Relaxed structures: Ama2 Sr2GeSe4(100) on Pca21 ZrO2(110)

2 cells of Sr2GeSe4(100) on 2 of ZrO2(110), with [001] along [1-10]; the film is strained by −1.7% and −3.7% in the plane and +2.5% along its normal. The learned potential PET-MAD placed the film on the substrate, for up to three pairs of terminations. DFT then relaxed up to 6 Å on each side of the interface, with the rest of the substrate held and the rest of the film rigid, and the same atoms of each slab alone.

The interface (8 Ge, 80 O, 32 Se, 16 Sr and 40 Zr atoms), relaxed in r2SCAN+rVV10:
176
Lattice="0 7.3101 0 -10.1708 0 0 0 0 51.84" pbc="T T F"
O -6.729 0.464 6.605
O -1.644 0.464 6.605
O -8.956 3.359 6.573
O -3.87 3.359 6.573
O -6.319 3.262 6.78
O -1.233 3.262 6.78
Zr -10.133 4.946 7.022
Zr -5.048 4.946 7.022
Zr -5.152 1.582 7.054
Zr -0.067 1.582 7.054
O -9.315 6.869 7.115
O -4.23 6.869 7.115
O -6.858 5.369 7.935
O -1.773 5.369 7.935
Zr -7.617 3.383 8.358
Zr -2.532 3.383 8.358
Zr -7.601 7.21 8.371
Zr -2.515 7.21 8.371
O -8.891 1.692 8.683
O -3.805 1.692 8.683
O -6.326 1.618 8.803
O -1.24 1.618 8.803
O -9.399 4.556 8.795
O -4.314 4.556 8.795
O -6.909 3.972 10.224
O -1.823 3.972 10.224
O -8.907 6.861 10.176
O -3.821 6.861 10.176
O -6.36 6.755 10.339
O -1.275 6.755 10.339
Zr -10.14 1.262 10.49
Zr -5.055 1.262 10.49
Zr -5.103 5.088 10.634
Zr -0.018 5.088 10.634
O -9.458 3.098 11.09
O -4.373 3.098 11.09
O -6.919 1.59 11.541
O -1.833 1.59 11.541
Zr -7.62 6.93 12.053
Zr -2.534 6.93 12.053
Zr -7.62 3.395 12.178
Zr -2.534 3.395 12.178
O -8.899 5.247 12.305
O -3.814 5.247 12.305
O -9.462 0.697 12.4
O -4.376 0.697 12.4
O -6.357 5.114 12.433
O -1.271 5.114 12.433
O -8.899 3.077 13.85
O -3.814 3.077 13.85
O -6.919 0.184 13.883
O -1.833 0.184 13.883
O -6.357 2.944 13.978
O -1.271 2.944 13.978
Zr -10.163 4.796 14.104
Zr -5.077 4.796 14.104
Zr -10.163 1.261 14.229
Zr -5.077 1.261 14.229
O -9.462 6.601 14.741
O -4.376 6.601 14.741
O -6.919 5.098 15.193
O -1.833 5.098 15.193
Zr -7.62 3.129 15.706
Zr -2.534 3.129 15.706
Zr -7.62 6.904 15.83
Zr -2.534 6.904 15.83
O -8.899 1.446 15.957
O -3.814 1.446 15.957
O -6.357 1.312 16.085
O -1.271 1.312 16.085
O -9.462 4.205 16.052
O -4.376 4.205 16.052
O -6.919 3.693 17.535
O -1.833 3.693 17.535
O -8.899 6.585 17.502
O -3.814 6.585 17.502
O -6.357 6.452 17.63
O -1.271 6.452 17.63
Zr -10.163 0.994 17.756
Zr -5.077 0.994 17.756
Zr -10.163 4.769 17.881
Zr -5.077 4.769 17.881
O -9.462 2.799 18.393
O -4.376 2.799 18.393
O -6.948 1.295 18.784
O -1.795 1.301 18.87
Zr -7.666 6.642 19.336
Zr -2.543 6.626 19.309
Zr -7.603 3.114 19.434
Zr -2.532 3.077 19.478
O -8.895 4.924 19.591
O -3.807 4.976 19.584
O -4.272 0.508 19.674
O -6.364 4.88 19.727
O -9.524 0.341 19.773
O -1.255 4.704 19.802
O -8.837 2.708 21.127
O -6.304 2.737 21.14
O -6.83 7.265 21.071
O -3.773 2.917 21.198
O -1.853 6.985 21.181
Zr -5.094 4.564 21.42
Zr -4.978 1.125 21.539
O -1.235 2.537 21.509
Zr -10.067 4.372 21.497
Zr -0.045 0.761 21.751
O -4.543 6.461 21.912
O -9.207 6.147 22.106
O -6.714 4.765 22.713
Zr -7.623 2.766 22.841
O -1.423 4.813 22.864
Zr -7.355 6.771 22.928
Zr -2.726 6.489 22.953
O -3.538 1.172 23.064
Zr -2.597 2.981 23.059
O -8.748 1.029 23.166
O -3.88 4.483 23.224
O -6.243 1.193 23.268
O -9.21 3.801 23.386
O -1.11 0.19 23.551
Sr -10.081 5.591 24.732
Se -1.952 3.18 25.7
Se -7.162 6.575 25.688
Se -4.21 0.397 26.87
Se -5.701 3.216 27.175
Ge -2.197 1.46 27.346
Se -9.336 3.964 27.277
Ge -7.227 4.957 27.437
Se -0.622 7.024 27.426
Sr -8.155 1.282 27.713
Sr -3.289 5.011 27.788
Se -2.106 2.653 29.408
Se -7.028 6.25 29.437
Sr -4.942 1.454 29.833
Sr -10.025 5.197 29.945
Se -7.857 2.705 30.6
Se -2.771 6.36 30.6
Se -5.72 0.289 32.586
Sr -1.848 1.244 32.588
Ge -7.805 1.413 32.586
Se -4.279 3.314 32.586
Se -0.634 3.944 32.586
Sr -6.934 4.899 32.588
Ge -2.719 5.068 32.586
Se -9.365 6.969 32.586
Se -7.856 2.702 34.575
Se -2.771 6.357 34.575
Sr -4.957 1.59 35.225
Sr -10.043 5.246 35.225
Se -2.054 2.701 35.88
Se -7.139 6.356 35.88
Se -4.211 0.273 37.862
Sr -8.086 1.233 37.863
Ge -2.128 1.398 37.862
Se -5.656 3.306 37.859
Se -9.297 3.928 37.862
Sr -3.001 4.888 37.863
Ge -7.214 5.053 37.862
Se -0.571 6.961 37.859
Se -2.053 2.699 39.845
Se -7.138 6.354 39.845
Sr -4.967 1.603 40.477
Sr -10.062 5.171 40.556
Se -7.9 2.629 41.068
Se -2.738 6.319 41.074
Sr -1.612 1.357 42.696
Se -5.7 0.146 43.003
Sr -7.099 4.83 42.987
Ge -7.759 1.332 43.07
Se -4.206 3.486 43.115
Ge -2.577 5.223 43.187
Se -9.333 6.947 43.191
Se -0.566 4.043 43.411
Se -7.676 2.632 45.048
Se -2.687 6.754 44.983
Sr -4.83 1.597 45.326

The strained slab of Ama2 Sr2GeSe4(100) alone (8 Ge, 32 Se and 16 Sr atoms), relaxed in r2SCAN+rVV10:
56
Lattice="0 7.3101 0 -10.1708 0 0 0 0 33.6" pbc="T T F"
Sr -0.015 5.252 6.68
Se -2.163 3.106 7.043
Se -7.356 6.276 6.965
Se -4.298 0.394 8.598
Ge -2.285 1.568 8.84
Se -5.699 3.293 8.828
Se -0.648 7.134 8.916
Sr -7.928 1.166 9.008
Se -9.348 3.79 9.012
Ge -7.289 4.982 8.952
Sr -3.248 5.012 9.314
Se -2.128 2.67 10.951
Se -7.136 6.29 10.951
Sr -4.978 1.511 11.461
Sr -10.068 5.253 11.539
Se -7.887 2.704 12.177
Se -2.802 6.359 12.177
Se -5.75 0.288 14.162
Sr -1.879 1.243 14.164
Ge -7.835 1.412 14.163
Se -4.31 3.313 14.163
Se -0.665 3.943 14.162
Sr -6.964 4.898 14.164
Ge -2.75 5.067 14.163
Se -9.396 6.968 14.163
Se -7.887 2.701 16.152
Se -2.801 6.356 16.152
Sr -4.988 1.589 16.802
Sr -10.073 5.245 16.802
Se -2.085 2.7 17.457
Se -7.17 6.355 17.457
Se -4.242 0.272 19.439
Sr -8.117 1.232 19.439
Ge -2.159 1.397 19.439
Se -5.687 3.305 19.435
Se -9.327 3.927 19.439
Sr -3.031 4.887 19.439
Ge -7.244 5.053 19.439
Se -0.602 6.96 19.435
Se -2.083 2.698 21.421
Se -7.169 6.353 21.421
Sr -4.998 1.603 22.053
Sr -10.092 5.17 22.133
Se -7.931 2.628 22.644
Se -2.769 6.318 22.651
Sr -1.642 1.355 24.273
Se -5.731 0.145 24.58
Ge -7.79 1.331 24.647
Sr -7.13 4.829 24.563
Se -4.236 3.485 24.692
Ge -2.607 5.222 24.763
Se -9.364 6.946 24.767
Se -0.597 4.042 24.988
Se -7.707 2.631 26.624
Se -2.717 6.753 26.56
Sr -4.861 1.596 26.903

The interface (8 Ge, 80 O, 32 Se, 16 Sr and 40 Zr atoms), relaxed in r2SCAN+rVV10:
176
Lattice="0 7.3101 0 -10.1708 0 0 0 0 53.76" pbc="T T F"
O -7.349 5.507 7.046
O -2.263 5.507 7.046
Zr -7.817 3.627 7.813
Zr -2.732 3.627 7.813
O -6.318 1.583 7.916
O -1.233 1.583 7.916
O -8.8 1.667 7.934
O -3.714 1.667 7.934
Zr -7.548 7.285 7.978
Zr -2.463 7.285 7.978
O -9.598 4.38 8.077
O -4.513 4.38 8.077
O -8.927 6.842 9.434
O -3.842 6.842 9.434
O -7.006 4.057 9.517
O -1.921 4.057 9.517
Zr -10.154 1.344 9.552
Zr -5.069 1.344 9.552
O -6.351 6.774 9.61
O -1.265 6.774 9.61
Zr -10.163 5.056 9.872
Zr -5.078 5.056 9.872
O -9.506 3.089 10.396
O -4.421 3.089 10.396
O -6.958 1.618 10.761
O -1.873 1.618 10.761
Zr -7.651 6.98 11.349
Zr -2.566 6.98 11.349
Zr -7.636 3.383 11.478
Zr -2.551 3.383 11.478
O -8.896 5.254 11.586
O -3.811 5.254 11.586
O -9.47 0.701 11.656
O -4.384 0.701 11.656
O -6.359 5.104 11.701
O -1.274 5.104 11.701
O -8.899 3.077 13.117
O -3.814 3.077 13.117
O -6.919 0.184 13.15
O -1.833 0.184 13.15
O -6.357 2.944 13.245
O -1.271 2.944 13.245
Zr -10.163 4.796 13.372
Zr -5.077 4.796 13.372
Zr -10.163 1.261 13.497
Zr -5.077 1.261 13.497
O -9.462 6.601 14.009
O -4.376 6.601 14.009
O -6.919 5.098 14.461
O -1.833 5.098 14.461
Zr -7.62 3.129 14.973
Zr -2.534 3.129 14.973
Zr -7.62 6.904 15.098
Zr -2.534 6.904 15.098
O -8.899 1.446 15.224
O -3.814 1.446 15.224
O -9.462 4.205 15.319
O -4.376 4.205 15.319
O -6.357 1.312 15.352
O -1.271 1.312 15.352
O -6.919 3.693 16.802
O -1.833 3.693 16.802
O -8.899 6.585 16.77
O -3.814 6.585 16.77
O -6.357 6.452 16.897
O -1.271 6.452 16.897
Zr -10.163 0.994 17.024
Zr -5.077 0.994 17.024
Zr -10.163 4.769 17.149
Zr -5.077 4.769 17.149
O -9.462 2.799 17.661
O -4.376 2.799 17.661
O -6.919 1.297 18.113
O -1.833 1.297 18.113
Zr -7.62 6.637 18.625
Zr -2.534 6.637 18.625
Zr -7.62 3.102 18.75
Zr -2.534 3.102 18.75
O -8.899 4.954 18.876
O -3.814 4.954 18.876
O -9.462 0.403 18.972
O -4.376 0.403 18.972
O -6.357 4.821 19.004
O -1.271 4.821 19.004
O -8.894 2.799 20.422
O -3.818 2.773 20.403
O -1.262 2.65 20.528
O -6.928 7.159 20.457
O -1.833 7.194 20.46
O -6.365 2.681 20.568
Zr -0.001 4.503 20.645
Zr -5.055 4.489 20.671
Zr -5.094 0.938 20.788
Zr -0.018 0.956 20.779
O -9.466 6.302 21.294
O -4.395 6.292 21.317
O -1.821 4.8 21.74
O -6.76 4.822 22.035
Zr -7.608 2.821 22.309
Zr -2.524 2.843 22.276
O -3.792 1.144 22.529
O -8.924 1.165 22.527
Zr -7.708 6.642 22.478
Zr -2.515 6.569 22.494
O -6.391 1.025 22.608
O -4.358 3.829 22.633
O -9.425 3.963 22.602
O -1.283 1.045 22.67
O -3.906 6.194 24.043
O -6.795 3.169 24.125
O -1.856 3.401 24.059
Zr -5.428 4.688 24.132
O -1.289 6.239 24.133
O -8.976 6.348 24.121
Zr -5.025 0.551 24.165
O -6.463 6.395 24.219
Zr -0.03 0.618 24.266
Zr -0.169 4.353 24.316
O -9.573 2.56 24.933
O -5.07 1.345 25.869
Sr -7.477 1.941 26.197
Se -5.448 4.329 26.763
Se -0.024 0.228 26.987
Sr -4.2 1.953 28.145
Se -1.568 3.674 28.35
Se -2.954 6.582 28.474
Ge -0.087 1.926 28.737
Ge -5.056 5.651 28.726
Se -6.703 0.003 28.785
Se -8.171 3.04 28.783
Sr -9.326 5.691 29.175
Se -5.107 4.102 30.502
Se -0.227 0.72 30.783
Sr -7.333 1.716 31.336
Sr -2.377 5.394 31.262
Se -4.506 0.571 31.985
Se -9.591 4.226 31.985
Ge -4.557 1.863 33.971
Sr -0.343 2.032 33.973
Se -6.643 2.987 33.971
Se -2.997 3.617 33.971
Ge -9.643 5.519 33.971
Sr -5.428 5.687 33.973
Se -1.557 6.642 33.971
Se -8.083 7.272 33.971
Se -4.506 0.574 35.96
Se -9.591 4.229 35.96
Sr -7.405 1.685 36.611
Sr -2.32 5.34 36.611
Se -0.137 0.575 37.265
Se -5.223 4.23 37.265
Ge -0.063 1.878 39.247
Sr -4.276 2.043 39.248
Se -8.151 3.003 39.247
Se -1.621 3.625 39.244
Ge -5.149 5.533 39.247
Sr -9.361 5.698 39.248
Se -3.066 6.658 39.247
Se -6.706 7.28 39.244
Se -0.139 0.577 41.23
Se -5.224 4.232 41.23
Sr -7.386 1.76 41.941
Sr -2.31 5.328 41.862
Se -4.538 0.612 42.459
Se -9.548 4.302 42.453
Sr -5.665 5.575 44.081
Sr -0.178 2.101 44.372
Se -1.577 6.785 44.388
Se -3.071 3.445 44.5
Ge -9.688 5.599 44.455
Ge -4.7 1.708 44.572
Se -8.114 7.294 44.576
Se -6.711 2.888 44.796
Se -4.59 0.177 46.368
Se -9.771 4.299 46.433
Sr -2.447 5.334 46.711
